Relaxed point defects in Ba3Ge2Si2Te (I-42m)

Each is one defect in a periodic cell, named by the atoms that it adds and removes. Nearby atoms may have rearranged, and its site needn't be the most stable one. Unless it was free, the lattice is the bulk crystal's, which may come from another functional.

One Te vacancy (Ba24Ge16Si16Te7, net moment 0.9 μB), relaxed in r2SCAN+rVV10:
63
Lattice="-8.9478 -8.9478 0 8.9478 -8.9478 0 0 -17.8957 13.1142" pbc="T T T"
Ba 0 -13.422 0.044
Ba -4.474 -8.948 0.014
Ba 0 -4.474 0.012
Ge 0.889 -16.903 0.891
Si -3.519 -14.244 0.86
Si 3.519 -12.599 0.86
Si -5.292 -12.518 0.852
Ge -0.889 -9.941 0.891
Ge 7.992 -9.839 0.894
Ge 0.955 -8.057 0.894
Si -3.656 -5.378 0.852
Ba 1.488 -19.385 3.301
Te 4.474 -17.896 3.29
Ba -1.537 -16.293 3.281
Ba 2.871 -14.959 3.277
Ba -5.964 -14.91 3.256
Ba -2.871 -11.884 3.277
Ba 5.964 -11.934 3.256
Ba 1.537 -10.551 3.281
Te 4.474 -8.948 3.267
Ba -1.488 -7.458 3.301
Te 0 -4.474 3.279
Ge 3.583 -21.414 5.663
Si -0.904 -18.714 5.705
Si -8.044 -17.077 5.705
Si 0.822 -16.941 5.697
Ge 5.365 -14.377 5.663
Ge -3.481 -14.311 5.666
Ge 3.481 -12.533 5.666
Si -0.822 -9.903 5.697
Ba 0 -22.37 6.546
Ba -4.474 -17.896 6.543
Ba 0 -13.422 6.513
Ba 4.474 -17.896 6.566
Si -0.881 -26.028 7.319
Si 0.881 -18.711 7.319
Ge 3.581 -23.3 7.371
Ge -3.581 -21.439 7.371
Ge 5.418 -21.416 7.413
Si -8.054 -18.803 7.369
Si -0.894 -16.988 7.369
Ge 3.53 -14.375 7.413
Ba -1.507 -28.356 9.828
Te -4.474 -26.844 9.846
Ba 1.495 -25.363 9.801
Ba 5.986 -23.877 9.843
Te 0 -22.37 9.836
Ba -5.986 -20.862 9.843
Ba -1.495 -19.377 9.801
Te -4.474 -17.896 9.825
Ba 1.507 -16.383 9.828
Te 0 -13.422 9.836
Ba -2.993 -23.865 9.87
Ba 2.993 -20.875 9.87
Si -3.566 -30.424 12.302
Ge 0.953 -27.788 12.258
Ge -0.931 -25.95 12.3
Ge 7.995 -25.899 12.258
Si -5.382 -23.263 12.302
Ge 0.931 -18.789 12.3
Si 3.658 -23.25 12.352
Si -3.658 -21.489 12.352
Ba 4.474 -26.844 13.106
